Relaxed point defects in NaMg4P3 (R-3m)

Each is one defect in a periodic cell, named by the atoms that it adds and removes. Nearby atoms may have rearranged, and its site needn't be the most stable one. Unless it was free, the lattice is the bulk crystal's, which may come from another functional.

One interstitial Ag atom (AgMg32Na8P24, net moment 1 μB), relaxed in r2SCAN with the lattice free:
65
Lattice="-8.5266 -7.3918 0.0045 -8.5266 7.3918 -0.0045 0 -19.7047 -10.8798" pbc="T T T"
Na -10.68 -23.419 -10.871
Na -6.37 -23.419 -10.871
Na -8.525 -12.388 -10.872
Na -12.92 -19.804 -10.828
Na -4.13 -19.804 -10.828
Na -10.632 -15.835 -10.829
Na -6.419 -15.835 -10.829
Na -8.525 -19.754 -10.681
P -8.525 -22.178 -8.989
P -10.659 -18.488 -9.033
P -6.392 -18.488 -9.033
P -12.774 -14.784 -9.006
P -4.276 -14.784 -9.006
P -10.655 -11.083 -9.01
P -6.396 -11.083 -9.01
P -8.525 -14.77 -8.936
Mg -12.782 -17.247 -8.651
Mg -4.268 -17.247 -8.651
Mg -8.525 -9.86 -8.604
Mg -10.674 -20.954 -8.544
Mg -6.376 -20.954 -8.544
Mg -8.525 -17.24 -8.511
Mg -10.653 -13.534 -8.417
Mg -6.397 -13.534 -8.417
Mg -12.799 -14.809 -6.53
Mg -4.251 -14.809 -6.53
Mg -14.901 -11.09 -6.539
Mg -2.15 -11.09 -6.539
Mg -10.688 -11.04 -6.529
Mg -6.362 -11.04 -6.529
Mg -8.525 -7.403 -6.522
Mg -8.525 -14.792 -6.443
P -10.72 -13.499 -5.594
P -6.331 -13.499 -5.594
P -8.525 -17.325 -5.532
P -10.66 -6.171 -5.474
P -6.391 -6.171 -5.474
P -8.525 -9.866 -5.419
P -12.816 -9.84 -5.396
P -4.234 -9.84 -5.396
Mg -8.525 -12.418 -4.403
Mg -10.663 -8.607 -4.415
Mg -6.387 -8.607 -4.415
Mg -14.999 -8.524 -4.4
Mg -2.051 -8.524 -4.4
Mg -12.816 -4.967 -4.399
Mg -4.234 -4.967 -4.399
Mg -8.525 -4.94 -4.421
Ag -8.525 0.049 -2.879
Mg -8.525 -9.847 -2.477
Mg -12.775 -2.44 -2.476
Mg -4.275 -2.44 -2.476
Mg -10.651 -6.194 -2.369
Mg -6.4 -6.194 -2.369
Mg -8.525 -2.59 -2.262
Mg -10.77 1.313 -1.984
Mg -6.281 1.313 -1.984
P -10.661 -8.648 -1.938
P -6.389 -8.648 -1.938
P -8.525 -5 -1.919
P -12.704 -4.871 -1.905
P -4.347 -4.871 -1.905
P -10.649 -1.222 -1.863
P -6.401 -1.222 -1.863
P -8.525 2.494 -1.854
